Relaxed crystal structures

Y3Ge2Te (Pmmn), relaxed in r2SCAN:
{"group": "Pmmn", "origin": 2, "cell": {"a": 4.248, "b": 4.107, "c": 17.184}, "sites": [["Y", "2a", 0.25, 0.25, 0.0708], ["Ge", "2a", 0.25, 0.25, 0.899], ["Ge", "2b", 0.25, 0.75, 0.7866], ["Y", "2b", 0.25, 0.75, 0.2393], ["Y", "2b", 0.25, 0.75, 0.6192], ["Te", "2b", 0.25, 0.75, 0.4218]]}

Y3Ge2Sb (Pmmn), relaxed in r2SCAN:
{"group": "Pmmn", "origin": 2, "cell": {"a": 4.35, "b": 4.095, "c": 16.976}, "sites": [["Y", "2a", 0.25, 0.25, 0.0706], ["Ge", "2a", 0.25, 0.25, 0.8971], ["Ge", "2b", 0.25, 0.75, 0.7858], ["Y", "2b", 0.25, 0.75, 0.2395], ["Y", "2b", 0.25, 0.75, 0.5984], ["Sb", "2b", 0.25, 0.75, 0.4153]]}

Y5Ge4Te (Pmmn), relaxed in r2SCAN:
{"group": "Pmmn", "origin": 2, "cell": {"a": 4.267, "b": 4.04, "c": 27.924}, "sites": [["Y", "2a", 0.25, 0.25, 0.0432], ["Ge", "2a", 0.25, 0.25, 0.937], ["Ge", "2b", 0.25, 0.75, 0.8711], ["Y", "2b", 0.25, 0.75, 0.1487], ["Y", "2b", 0.25, 0.75, 0.765], ["Ge", "2b", 0.25, 0.75, 0.2546], ["Ge", "2a", 0.25, 0.25, 0.3224], ["Y", "2a", 0.25, 0.25, 0.6605], ["Y", "2a", 0.25, 0.25, 0.4258], ["Te", "2a", 0.25, 0.25, 0.5481]]}

Y5Ge4Te (Pmmn), relaxed in PBEsol:
{"group": "Pmmn", "origin": 2, "cell": {"a": 4.234, "b": 3.978, "c": 27.533}, "sites": [["Y", "2a", 0.25, 0.25, 0.0432], ["Ge", "2a", 0.25, 0.25, 0.9365], ["Ge", "2b", 0.25, 0.75, 0.871], ["Y", "2b", 0.25, 0.75, 0.1493], ["Y", "2b", 0.25, 0.75, 0.7645], ["Ge", "2b", 0.25, 0.75, 0.2558], ["Ge", "2a", 0.25, 0.25, 0.3224], ["Y", "2a", 0.25, 0.25, 0.6591], ["Y", "2a", 0.25, 0.25, 0.4268], ["Te", "2a", 0.25, 0.25, 0.5464]]}

LaY2Ge2Te (Pmmn), relaxed in r2SCAN:
{"group": "Pmmn", "origin": 2, "cell": {"a": 4.376, "b": 4.208, "c": 17.429}, "sites": [["Y", "2a", 0.25, 0.25, 0.0696], ["Ge", "2a", 0.25, 0.25, 0.9009], ["Ge", "2b", 0.25, 0.75, 0.791], ["Y", "2b", 0.25, 0.75, 0.2344], ["La", "2b", 0.25, 0.75, 0.6168], ["Te", "2b", 0.25, 0.75, 0.4172]]}

LaY2Si2Te (Pmmn), relaxed in r2SCAN:
{"group": "Pmmn", "origin": 2, "cell": {"a": 4.429, "b": 4.067, "c": 17.28}, "sites": [["Y", "2a", 0.25, 0.25, 0.0673], ["Si", "2a", 0.25, 0.25, 0.8956], ["Si", "2b", 0.25, 0.75, 0.8003], ["Y", "2b", 0.25, 0.75, 0.2328], ["La", "2b", 0.25, 0.75, 0.6216], ["Te", "2b", 0.25, 0.75, 0.4174]]}

CaY4Ge4Te (Pmmn), relaxed in r2SCAN:
{"group": "Pmmn", "origin": 2, "cell": {"a": 4.33, "b": 4.041, "c": 27.988}, "sites": [["Y", "2a", 0.25, 0.25, 0.0428], ["Ge", "2a", 0.25, 0.25, 0.9372], ["Ge", "2b", 0.25, 0.75, 0.872], ["Y", "2b", 0.25, 0.75, 0.1481], ["Y", "2b", 0.25, 0.75, 0.7662], ["Ge", "2b", 0.25, 0.75, 0.2534], ["Ge", "2a", 0.25, 0.25, 0.3211], ["Y", "2a", 0.25, 0.25, 0.6634], ["Ca", "2a", 0.25, 0.25, 0.435], ["Te", "2a", 0.25, 0.25, 0.5536]]}

Y2ThGe2Te (Pmmn), relaxed in r2SCAN:
{"group": "Pmmn", "origin": 2, "cell": {"a": 4.334, "b": 4.13, "c": 17.398}, "sites": [["Y", "2a", 0.25, 0.25, 0.0692], ["Ge", "2a", 0.25, 0.25, 0.9003], ["Ge", "2b", 0.25, 0.75, 0.795], ["Y", "2b", 0.25, 0.75, 0.2386], ["Th", "2b", 0.25, 0.75, 0.6222], ["Te", "2b", 0.25, 0.75, 0.4234]]}

SrY2Ge2Te (Pmmn), relaxed in r2SCAN:
{"group": "Pmmn", "origin": 2, "cell": {"a": 4.461, "b": 4.199, "c": 17.472}, "sites": [["Y", "2a", 0.25, 0.25, 0.0686], ["Ge", "2a", 0.25, 0.25, 0.9008], ["Ge", "2b", 0.25, 0.75, 0.7926], ["Y", "2b", 0.25, 0.75, 0.2309], ["Sr", "2b", 0.25, 0.75, 0.605], ["Te", "2b", 0.25, 0.75, 0.4084]]}

Y6Ge5Te (Cmcm), relaxed in r2SCAN:
{"group": "Cmcm", "cell": {"a": 4.266, "b": 66.655, "c": 4.028}, "sites": [["Y", "4c", 0, 0.4778, 0.25], ["Y", "4c", 0, 0.0583, 0.25], ["Y", "4c", 0, 0.8974, 0.25], ["Y", "4c", 0, 0.6387, 0.25], ["Y", "4c", 0, 0.3174, 0.25], ["Y", "4c", 0, 0.2187, 0.25], ["Ge", "4c", 0, 0.0138, 0.25], ["Ge", "4c", 0, 0.4333, 0.25], ["Ge", "4c", 0, 0.5942, 0.25], ["Ge", "4c", 0, 0.853, 0.25], ["Ge", "4c", 0, 0.1754, 0.25], ["Te", "4c", 0, 0.2702, 0.25]]}

RbY20Ge18Te2 (Cmmm), relaxed in r2SCAN:
{"group": "Cmmm", "cell": {"a": 3.974, "b": 117.238, "c": 4.279}, "sites": [["Rb", "2a", 0, 0, 0], ["Te", "4i", 0, 0.4735, 0], ["Y", "4j", 0, 0.0349, 0.5], ["Y", "4i", 0, 0.4458, 0], ["Y", "4i", 0, 0.0796, 0], ["Y", "4j", 0, 0.3999, 0.5], ["Y", "4j", 0, 0.1254, 0.5], ["Y", "4i", 0, 0.3542, 0], ["Y", "4i", 0, 0.1711, 0], ["Y", "4j", 0, 0.3084, 0.5], ["Y", "4j", 0, 0.2169, 0.5], ["Y", "4i", 0, 0.2627, 0], ["Ge", "4j", 0, 0.0593, 0.5], ["Ge", "4j", 0, 0.4253, 0.5], ["Ge", "4i", 0, 0.1049, 0], ["Ge", "4i", 0, 0.3795, 0], ["Ge", "4j", 0, 0.1507, 0.5], ["Ge", "4j", 0, 0.3338, 0.5], ["Ge", "4i", 0, 0.1965, 0], ["Ge", "4i", 0, 0.288, 0], ["Ge", "4j", 0, 0.2422, 0.5]]}

CsY14Ge12Te2 (Immm), relaxed in r2SCAN:
{"group": "Immm", "cell": {"a": 4.258, "b": 3.99, "c": 84.176}, "sites": [["Cs", "2a", 0, 0, 0], ["Te", "4i", 0, 0, 0.4667], ["Y", "4i", 0, 0, 0.0463], ["Y", "4i", 0, 0, 0.4274], ["Ge", "4i", 0, 0, 0.08], ["Ge", "4j", 0.5, 0, 0.3985], ["Y", "4j", 0.5, 0, 0.1082], ["Y", "4j", 0.5, 0, 0.3632], ["Ge", "4j", 0.5, 0, 0.1434], ["Ge", "4i", 0, 0, 0.3348], ["Y", "4i", 0, 0, 0.172], ["Y", "4i", 0, 0, 0.2995], ["Ge", "4i", 0, 0, 0.2073], ["Ge", "4j", 0.5, 0, 0.271], ["Y", "4j", 0.5, 0, 0.2358]]}

RbY12Ge10Te2 (Cmmm), relaxed in r2SCAN:
{"group": "Cmmm", "cell": {"a": 3.998, "b": 72.906, "c": 4.247}, "sites": [["Rb", "2a", 0, 0, 0], ["Te", "4j", 0, 0.4636, 0.5], ["Y", "4i", 0, 0.0517, 0], ["Y", "4j", 0, 0.4181, 0.5], ["Y", "4j", 0, 0.1231, 0.5], ["Y", "4i", 0, 0.3439, 0], ["Y", "4i", 0, 0.1967, 0], ["Y", "4j", 0, 0.2703, 0.5], ["Ge", "4i", 0, 0.0906, 0], ["Ge", "4i", 0, 0.3847, 0], ["Ge", "4j", 0, 0.1638, 0.5], ["Ge", "4j", 0, 0.3111, 0.5], ["Ge", "4i", 0, 0.2375, 0]]}

Y6Ge4SiTe (Cmcm), relaxed in r2SCAN:
{"group": "Cmcm", "cell": {"a": 4.279, "b": 66.492, "c": 3.992}, "sites": [["Y", "4c", 0, 0.4781, 0.25], ["Y", "4c", 0, 0.0574, 0.25], ["Y", "4c", 0, 0.8979, 0.25], ["Y", "4c", 0, 0.6384, 0.25], ["Y", "4c", 0, 0.3176, 0.25], ["Y", "4c", 0, 0.2185, 0.25], ["Si", "4c", 0, 0.0122, 0.25], ["Ge", "4c", 0, 0.4337, 0.25], ["Ge", "4c", 0, 0.5937, 0.25], ["Ge", "4c", 0, 0.8533, 0.25], ["Ge", "4c", 0, 0.175, 0.25], ["Te", "4c", 0, 0.2703, 0.25]]}

Y6Ge4SiTe (Pmmn), relaxed in r2SCAN:
{"group": "Pmmn", "origin": 2, "cell": {"a": 4.306, "b": 3.998, "c": 33.87}, "sites": [["Y", "2a", 0.25, 0.25, 0.0343], ["Si", "2a", 0.25, 0.25, 0.9469], ["Ge", "2b", 0.25, 0.75, 0.8965], ["Y", "2b", 0.25, 0.75, 0.1214], ["Y", "2b", 0.25, 0.75, 0.8082], ["Ge", "2b", 0.25, 0.75, 0.2089], ["Ge", "2a", 0.25, 0.25, 0.2632], ["Y", "2a", 0.25, 0.25, 0.722], ["Y", "2a", 0.25, 0.25, 0.3582], ["Ge", "2a", 0.25, 0.25, 0.6389], ["Y", "2a", 0.25, 0.25, 0.558], ["Te", "2a", 0.25, 0.25, 0.4579]]}

Y6Ge4SiTe (P21/m), relaxed in r2SCAN:
{"group": "P2_1/m", "cell": {"a": 8.615, "b": 4.023, "c": 33.599, "beta": 89.59}, "sites": [["Y", "2e", 0.124, 0.25, 0.0345], ["Y", "2e", 0.6241, 0.25, 0.0346], ["Si", "2e", 0.1264, 0.25, 0.9465], ["Si", "2e", 0.6265, 0.25, 0.9466], ["Ge", "2e", 0.3721, 0.25, 0.1043], ["Ge", "2e", 0.8721, 0.25, 0.1046], ["Y", "2e", 0.3781, 0.25, 0.8777], ["Y", "2e", 0.8786, 0.25, 0.8777], ["Y", "2e", 0.3694, 0.25, 0.193], ["Y", "2e", 0.8698, 0.25, 0.1938], ["Ge", "2e", 0.3813, 0.25, 0.79], ["Ge", "2e", 0.8808, 0.25, 0.7898], ["Ge", "2e", 0.1187, 0.25, 0.2661], ["Ge", "2e", 0.6172, 0.25, 0.2659], ["Y", "2e", 0.1339, 0.25, 0.7194], ["Y", "2e", 0.6317, 0.25, 0.7217], ["Te", "2e", 0.6344, 0.25, 0.633], ["Ge", "2e", 0.1323, 0.25, 0.6357], ["Y", "2e", 0.0955, 0.25, 0.3604], ["Y", "2e", 0.636, 0.25, 0.3662], ["Te", "2e", 0.1216, 0.25, 0.4543], ["Ge", "2e", 0.6218, 0.25, 0.4532], ["Y", "2e", 0.6089, 0.25, 0.5398], ["Y", "2e", 0.1479, 0.25, 0.5489]]}
